Relaxed crystal structures

KP4N7 (Pnma), relaxed in r2SCAN:
{"group": "Pnma", "cell": {"a": 9.861, "b": 12.259, "c": 4.674}, "sites": [["K", "4c", 0.1522, 0.25, 0.2379], ["P", "8d", 0.0884, 0.6307, 0.212], ["P", "8d", 0.1564, 0.0005, 0.7192], ["N", "4c", 0.3663, 0.25, 0.7971], ["N", "8d", 0.0617, 0.1035, 0.6807], ["N", "8d", 0.1119, 0.6066, 0.8794], ["N", "8d", 0.199, 0.5424, 0.3821]]}

KAl2PSe2 (P-4m2), relaxed in r2SCAN:
{"group": "P-4m2", "cell": {"a": 3.87, "c": 9.727}, "sites": [["P", "1a", 0, 0, 0], ["Al", "2g", 0, 0.5, 0.1403], ["Se", "2f", 0.5, 0.5, 0.2896], ["K", "1d", 0, 0, 0.5]]}

KMg2PTe (C2/m), relaxed in r2SCAN:
{"group": "I2/m", "cell": {"a": 7.861, "b": 4.445, "c": 16.283, "beta": 91.24}, "sites": [["K", "4i", -0.0267, 0, 0.2551], ["P", "4i", 0.3319, 0, 0.8988], ["Mg", "4i", 0.6445, 0, 0.9418], ["Mg", "4i", 0.6919, 0, 0.4343], ["Te", "4i", 0.3368, 0, 0.3853]]}

KCa4P2I3 (R-3m), relaxed in r2SCAN:
{"group": "R-3m", "cell": {"a": 4.356, "c": 58.083}, "sites": [["K", "3a", 0, 0, 0], ["I", "6c", 0, 0, 0.2931], ["Ca", "6c", 0, 0, 0.4127], ["P", "6c", 0, 0, 0.1033], ["Ca", "6c", 0, 0, 0.2061], ["I", "3b", 0, 0, 0.5]]}

KSr4P2I3 (R-3m), relaxed in r2SCAN:
{"group": "R-3m", "cell": {"a": 4.569, "c": 60.149}, "sites": [["K", "3a", 0, 0, 0], ["I", "6c", 0, 0, 0.296], ["Sr", "6c", 0, 0, 0.4102], ["P", "6c", 0, 0, 0.1019], ["Sr", "6c", 0, 0, 0.2063], ["I", "3b", 0, 0, 0.5]]}

KCa4P2Br3 (R-3m), relaxed in r2SCAN:
{"group": "R-3m", "cell": {"a": 4.26, "c": 54.327}, "sites": [["K", "3a", 0, 0, 0], ["Br", "6c", 0, 0, 0.295], ["Ca", "6c", 0, 0, 0.4096], ["P", "6c", 0, 0, 0.1024], ["Ca", "6c", 0, 0, 0.2048], ["Br", "3b", 0, 0, 0.5]]}

KSr4P2I3 (P-3m1), relaxed in r2SCAN:
{"group": "P-3m1", "cell": {"a": 4.56, "c": 20.172}, "sites": [["K", "1a", 0, 0, 0], ["I", "2d", "1/3", "2/3", 0.1128], ["Sr", "2c", 0, 0, 0.2318], ["P", "2d", "1/3", "2/3", 0.6933], ["Sr", "2d", "1/3", "2/3", 0.3817], ["I", "1b", 0, 0, 0.5]]}

KSr4P2I3 (Immm), relaxed in r2SCAN:
{"group": "Immm", "cell": {"a": 6.553, "b": 4.548, "c": 24.428}, "sites": [["K", "2a", 0, 0, 0], ["I", "2b", 0.5, 0, 0], ["Sr", "4i", 0, 0, 0.3774], ["I", "4j", 0.5, 0, 0.3961], ["Sr", "4i", 0, 0, 0.2177], ["P", "4j", 0.5, 0, 0.199]]}
